Relaxed crystal structures

Lu3Cu4Si4 (Immm), relaxed in r2SCAN+rVV10:
{"group": "Immm", "cell": {"a": 4.023, "b": 6.428, "c": 13.323}, "sites": [["Lu", "2a", 0, 0, 0], ["Lu", "4j", 0.5, 0, 0.3716], ["Cu", "8l", 0, 0.308, 0.3295], ["Si", "4h", 0, 0.187, 0.5], ["Si", "4i", 0, 0, 0.2164]]}

YCuSi (P63/mmc), relaxed in r2SCAN+rVV10:
{"group": "P6_3/mmc", "cell": {"a": 4.092, "c": 7.628}, "sites": [["Y", "2a", 0, 0, 0], ["Cu", "2c", "1/3", "2/3", 0.25], ["Si", "2d", "1/3", "2/3", 0.75]]}

Ba3Cu2Si4 (P-62m), relaxed in r2SCAN+rVV10:
{"group": "P-62m", "cell": {"a": 7.224, "c": 4.956}, "sites": [["Ba", "3f", 0.6625, 0, 0], ["Cu", "2d", "1/3", "2/3", 0.5], ["Si", "1b", 0, 0, 0.5], ["Si", "3g", 0.3325, 0, 0.5]]}

La3Cu2Si4 (P-62m), relaxed in r2SCAN+rVV10:
{"group": "P-62m", "cell": {"a": 7.088, "c": 4.399}, "sites": [["La", "3f", 0.6701, 0, 0], ["Cu", "2d", "1/3", "2/3", 0.5], ["Si", "1b", 0, 0, 0.5], ["Si", "3g", 0.338, 0, 0.5]]}

Li3CuSi (P-6m2), relaxed in r2SCAN+rVV10:
{"group": "P-6m2", "cell": {"a": 4.103, "c": 5.495}, "sites": [["Li", "2g", 0, 0, 0.2874], ["Li", "1e", "2/3", "1/3", 0], ["Cu", "1d", "1/3", "2/3", 0.5], ["Si", "1f", "2/3", "1/3", 0.5]]}

ZrCuSi2 (P4/nmm), relaxed in r2SCAN+rVV10:
{"group": "P4/nmm", "origin": 2, "cell": {"a": 3.679, "c": 9.079}, "sites": [["Zr", "2c", 0.25, 0.25, 0.2352], ["Cu", "2b", 0.75, 0.25, 0.5], ["Si", "2a", 0.75, 0.25, 0], ["Si", "2c", 0.25, 0.25, 0.6662]]}

SrCu2Si2 (I4/mmm), relaxed in r2SCAN+rVV10:
{"group": "I4/mmm", "cell": {"a": 4.162, "c": 9.855}, "sites": [["Sr", "2a", 0, 0, 0], ["Cu", "4d", 0, 0.5, 0.25], ["Si", "4e", 0, 0, 0.3755]]}

Sr3Cu2Si4 (P-62m), relaxed in r2SCAN+rVV10:
{"group": "P-62m", "cell": {"a": 7.086, "c": 4.625}, "sites": [["Sr", "3f", 0.6653, 0, 0], ["Cu", "2d", "1/3", "2/3", 0.5], ["Si", "1b", 0, 0, 0.5], ["Si", "3g", 0.3366, 0, 0.5]]}
